Relaxed structures: P42/mnm CoGa3(001) on Fm-3m TaN(100)

1 cell of CoGa3(001) on 4 of TaN(100), with [010] along [011]; the film is strained by +0.7% and +0.7% in the plane and −0.6% along its normal. The learned potential PET-MAD placed the film on the substrate, for up to three pairs of terminations. DFT then relaxed up to 6 Å on each side of the interface, with the rest of the substrate held and the rest of the film rigid, and the same atoms of each slab alone.

The interface (8 Co, 24 Ga, 24 N and 24 Ta atoms), relaxed in r2SCAN+rVV10:
80
Lattice="6.2063 0 0 0 6.2063 0 0 0 38.4" pbc="T T F"
N 2.826 3.003 7.001
N 5.929 3.003 7.001
N 2.826 6.106 7.001
N 5.929 6.106 7.001
Ta 1.272 1.448 7.362
Ta 4.376 1.448 7.362
Ta 1.272 4.551 7.362
Ta 4.376 4.551 7.362
Ta 2.865 3.025 9.287
Ta 5.969 3.025 9.287
Ta 2.865 6.128 9.287
Ta 5.969 6.128 9.287
N 1.314 1.476 9.539
N 4.418 1.476 9.539
N 1.314 4.58 9.539
N 4.418 4.58 9.539
N 2.802 3.011 11.542
N 5.905 3.011 11.542
N 2.802 6.114 11.542
N 5.905 6.114 11.542
Ta 1.259 1.462 11.754
Ta 4.362 1.462 11.754
Ta 1.259 4.565 11.754
Ta 4.362 4.565 11.754
N 4.56 1.275 13.796
N 1.084 1.638 13.839
Ta 2.925 2.9 13.808
Ta 5.815 3.139 13.827
N 4.194 4.742 13.832
Ta 6.055 5.987 13.82
Ta 2.706 0.016 13.85
N 1.457 4.378 13.891
Ta 1.297 1.387 15.944
Ta 4.304 1.53 15.891
Ta 4.452 4.52 15.939
Ta 1.227 4.624 16.039
N 5.969 2.973 16.056
N 2.772 3.057 16.08
N 5.842 6.181 16.075
N 2.875 6.073 16.189
N 4.376 1.522 17.947
N 1.242 1.497 18.064
N 4.418 4.495 18.062
N 1.207 4.509 18.275
Ta 6.013 6.013 18.338
Ta 2.725 3.103 18.411
Ta 2.979 0.038 18.568
Ta 5.739 2.81 18.788
Ga 1.342 1.296 20.395
Ga 4.2 4.627 20.406
Co 5.306 0.51 20.585
Co 3.462 2.362 20.598
Ga 5.521 2.571 21.772
Ga 3.463 0.518 22.101
Ga 0.288 5.474 22.138
Ga 2.217 3.541 22.155
Ga 1.207 1.402 23.617
Ga 4.355 4.463 23.615
Co 0.314 3.57 23.683
Co 2.228 5.484 23.683
Ga 2.211 3.572 25.215
Ga 0.314 5.468 25.21
Ga 3.409 0.454 25.332
Ga 5.315 2.358 25.307
Co 5.332 0.45 26.846
Ga 1.268 1.413 26.845
Co 3.405 2.383 26.843
Ga 4.38 4.514 26.845
Ga 3.42 0.465 28.375
Ga 5.325 2.365 28.369
Ga 2.219 3.562 28.492
Ga 0.306 5.479 28.498
Co 0.316 3.569 30.023
Co 2.216 5.47 30.022
Ga 1.26 1.416 30.112
Ga 4.364 4.511 30.093
Ga 3.535 0.568 31.397
Ga 5.197 2.268 31.408
Ga 2.357 3.428 31.43
Ga 0.164 5.611 31.415

The strained slab of P42/mnm CoGa3(001) alone (8 Co and 24 Ga atoms), relaxed in r2SCAN+rVV10:
32
Lattice="6.2063 0 0 0 6.2063 0 0 0 25.6" pbc="T T F"
Ga 1.293 1.488 7.25
Ga 4.396 4.592 7.25
Co 5.347 0.537 7.64
Co 3.445 2.439 7.64
Ga 3.365 0.458 8.857
Ga 5.427 2.519 8.855
Ga 2.21 3.674 9.028
Ga 0.375 5.509 9.028
Ga 1.293 1.489 10.48
Ga 4.396 4.591 10.48
Co 0.33 3.629 10.64
Co 2.255 5.554 10.641
Ga 2.251 3.634 12.129
Ga 0.333 5.552 12.126
Ga 3.43 0.52 12.279
Ga 5.362 2.451 12.275
Co 5.359 0.521 13.776
Ga 1.295 1.485 13.775
Co 3.432 2.455 13.773
Ga 4.406 4.587 13.775
Ga 3.447 0.537 15.306
Ga 5.352 2.437 15.3
Ga 2.246 3.634 15.422
Ga 0.333 5.551 15.428
Ga 1.287 1.488 17.042
Co 0.342 3.641 16.953
Ga 4.391 4.583 17.023
Co 2.243 5.542 16.952
Ga 3.562 0.64 18.327
Ga 5.224 2.34 18.338
Ga 0.191 5.683 18.345
Ga 2.384 3.5 18.36

The interface (8 Co, 24 Ga, 24 N and 24 Ta atoms), relaxed in r2SCAN+rVV10:
80
Lattice="6.2063 0 0 0 6.2063 0 0 0 38.4" pbc="T T F"
N 2.826 3.003 6.646
N 5.929 3.003 6.646
N 2.826 6.106 6.646
N 5.929 6.106 6.646
Ta 1.272 1.448 7.007
Ta 4.376 1.448 7.007
Ta 1.272 4.551 7.007
Ta 4.376 4.551 7.007
Ta 2.865 3.025 8.932
Ta 5.969 3.025 8.932
Ta 2.865 6.128 8.932
Ta 5.969 6.128 8.932
N 1.314 1.476 9.184
N 4.418 1.476 9.184
N 1.314 4.58 9.184
N 4.418 4.58 9.184
N 2.802 3.011 11.187
N 5.905 3.011 11.187
N 2.802 6.114 11.187
N 5.905 6.114 11.187
Ta 1.259 1.462 11.399
Ta 4.362 1.462 11.399
Ta 1.259 4.565 11.399
Ta 4.362 4.565 11.399
Ta 3.034 3.009 13.39
Ta 6.127 6.12 13.391
N 1.303 1.65 13.529
Ta 5.79 3.02 13.495
N 1.318 4.385 13.515
N 4.406 4.749 13.536
Ta 2.708 6.126 13.487
N 4.428 1.286 13.562
N 2.76 3.004 15.604
N 5.913 6.113 15.577
Ta 1.304 1.325 15.668
Ta 4.409 1.535 15.745
Ta 4.423 4.497 15.68
Ta 1.305 4.671 15.67
N 6.064 2.999 15.753
N 2.934 6.113 15.769
N 1.253 1.324 17.747
N 1.269 4.615 17.74
N 4.614 4.736 17.731
N 4.517 1.309 17.829
Ta 3.039 3.09 17.776
Ta 5.808 3.017 18.009
Ta 2.931 5.973 18.186
Ta 6.046 6.116 18.705
Ga 1.812 1.912 19.814
Ga 3.265 4.157 20.268
Ga 0.185 4.037 20.53
Ga 4.028 0.549 20.598
Co 1.691 5.989 20.833
Co 6.036 1.676 20.943
Ga 4.625 3.011 22.327
Ga 6.001 5.973 22.391
Ga 1.668 1.651 22.489
Ga 2.805 4.915 22.657
Ga 3.927 0.834 23.942
Ga 0.674 3.811 23.926
Co 2.861 2.919 24.087
Co 4.803 4.868 24.123
Ga 4.77 2.963 25.62
Ga 2.897 4.842 25.607
Ga 1.678 1.726 25.689
Ga 6.001 6.06 25.695
Co 5.977 1.76 27.206
Co 1.698 6.037 27.217
Ga 3.828 0.791 27.303
Ga 0.751 3.893 27.288
Ga 5.962 6.014 28.713
Ga 1.623 1.732 28.801
Ga 4.821 2.929 28.898
Ga 2.844 4.901 28.973
Co 2.895 2.954 30.267
Co 4.843 4.909 30.414
Ga 3.353 0.683 30.682
Ga 0.82 3.914 30.719
Ga 5.902 0.558 31.427
Ga 4.754 2.881 31.713

The strained slab of P42/mnm CoGa3(001) alone (8 Co and 24 Ga atoms), relaxed in r2SCAN+rVV10:
32
Lattice="6.2063 0 0 0 6.2063 0 0 0 25.6" pbc="T T F"
Ga 1.53 1.749 6.77
Ga 2.718 4.066 7.056
Ga 3.858 0.708 7.731
Ga 0.191 3.951 7.733
Co 1.685 5.932 8.031
Co 5.913 1.687 8.211
Ga 5.89 5.925 9.455
Ga 1.654 1.691 9.563
Ga 4.644 2.945 9.629
Ga 2.783 4.854 9.772
Ga 3.826 0.769 11.119
Ga 0.657 3.822 11.127
Co 2.814 2.884 11.247
Co 4.754 4.819 11.236
Ga 1.624 1.677 12.834
Ga 4.716 2.914 12.765
Ga 2.843 4.794 12.752
Ga 5.947 6.011 12.84
Ga 3.774 0.743 14.448
Co 5.923 1.711 14.351
Ga 0.697 3.844 14.433
Co 1.644 5.988 14.362
Ga 1.569 1.683 15.946
Ga 5.908 5.965 15.858
Ga 4.767 2.88 16.043
Ga 2.79 4.853 16.118
Co 2.841 2.905 17.412
Co 4.789 4.86 17.56
Ga 3.299 0.634 17.827
Ga 0.766 3.865 17.864
Ga 5.848 0.509 18.572
Ga 4.7 2.832 18.858

The interface (8 Co, 24 Ga, 24 N and 24 Ta atoms), relaxed in r2SCAN+rVV10:
80
Lattice="6.2063 0 0 0 6.2063 0 0 0 38.4" pbc="T T F"
N 2.826 3.003 6.577
N 5.929 3.003 6.577
N 2.826 6.106 6.577
N 5.929 6.106 6.577
Ta 1.272 1.448 6.939
Ta 4.376 1.448 6.939
Ta 1.272 4.551 6.939
Ta 4.376 4.551 6.939
Ta 2.865 3.025 8.864
Ta 5.969 3.025 8.864
Ta 2.865 6.128 8.864
Ta 5.969 6.128 8.864
N 1.314 1.476 9.115
N 4.418 1.476 9.115
N 1.314 4.58 9.115
N 4.418 4.58 9.115
N 2.802 3.011 11.119
N 5.905 3.011 11.119
N 2.802 6.114 11.119
N 5.905 6.114 11.119
Ta 1.259 1.462 11.33
Ta 4.362 1.462 11.33
Ta 1.259 4.565 11.33
Ta 4.362 4.565 11.33
Ta 5.93 3.212 13.338
Ta 2.794 0.085 13.352
N 4.545 1.482 13.444
Ta 2.821 2.894 13.385
Ta 5.946 5.981 13.378
N 1.09 1.515 13.479
N 1.431 4.584 13.546
N 4.201 4.605 13.472
N 5.89 0.02 15.555
Ta 1.35 1.437 15.648
Ta 4.249 1.487 15.594
N 5.935 2.926 15.603
N 2.812 3.077 15.605
Ta 4.479 4.556 15.64
N 2.869 6.035 15.598
Ta 1.223 4.595 15.753
N 4.386 1.452 17.641
N 1.356 1.542 17.789
Ta 6.039 3.12 17.789
N 4.316 4.474 17.753
Ta 6.05 5.993 17.784
Ta 2.713 6.056 17.786
N 1.459 4.4 17.95
Ta 2.963 2.9 18.534
Ga 3.028 0.937 20.473
Ga 4.92 2.839 20.463
Ga 6.053 5.995 20.481
Ga 1.814 4.028 20.633
Ga 0.75 1.859 21.87
Ga 3.986 5.094 21.871
Co 6.1 4.066 22.17
Co 1.78 5.951 22.162
Ga 1.832 4.015 23.561
Ga 6.074 5.98 23.604
Ga 2.959 0.975 23.722
Ga 4.865 2.881 23.72
Co 4.886 0.957 25.244
Ga 0.818 1.923 25.158
Ga 3.925 5.025 25.161
Co 2.964 2.88 25.262
Ga 2.989 0.982 26.783
Ga 4.864 2.857 26.777
Ga 1.752 4.088 26.85
Ga 6.087 5.973 26.864
Co 6.065 4.066 28.377
Co 1.781 5.986 28.377
Ga 0.816 1.922 28.47
Ga 3.918 5.016 28.465
Ga 1.745 4.094 29.948
Ga 6.091 5.957 29.944
Ga 2.922 0.916 30.112
Ga 4.936 2.931 30.127
Co 4.888 0.957 31.407
Co 2.958 2.885 31.401
Ga 0.823 1.913 31.769
Ga 3.922 5.024 31.771

The strained slab of P42/mnm CoGa3(001) alone (8 Co and 24 Ga atoms), relaxed in r2SCAN+rVV10:
32
Lattice="6.2063 0 0 0 6.2063 0 0 0 25.6" pbc="T T F"
Ga 2.01 4.151 7.229
Ga 5.941 5.909 7.23
Ga 3.564 0.806 7.302
Ga 4.39 3.052 7.286
Ga 0.872 1.925 8.25
Co 6.145 3.993 8.622
Co 1.807 6.063 8.627
Ga 3.974 5.024 8.944
Ga 1.764 4.032 10.171
Ga 6.183 6.026 10.167
Ga 2.989 1.071 10.256
Ga 4.963 2.778 10.252
Co 4.943 0.956 11.844
Ga 0.874 1.922 11.83
Co 3.009 2.896 11.845
Ga 3.979 5.028 11.791
Ga 3.04 0.988 13.371
Ga 4.915 2.862 13.365
Ga 1.804 4.093 13.438
Ga 6.138 5.978 13.453
Co 6.116 4.071 14.965
Co 1.833 5.991 14.966
Ga 0.867 1.927 15.058
Ga 3.97 5.021 15.053
Ga 1.796 4.099 16.536
Ga 6.142 5.962 16.532
Ga 2.973 0.921 16.7
Ga 4.988 2.936 16.715
Co 4.939 0.962 17.995
Co 3.01 2.89 17.989
Ga 0.874 1.918 18.357
Ga 3.973 5.029 18.36
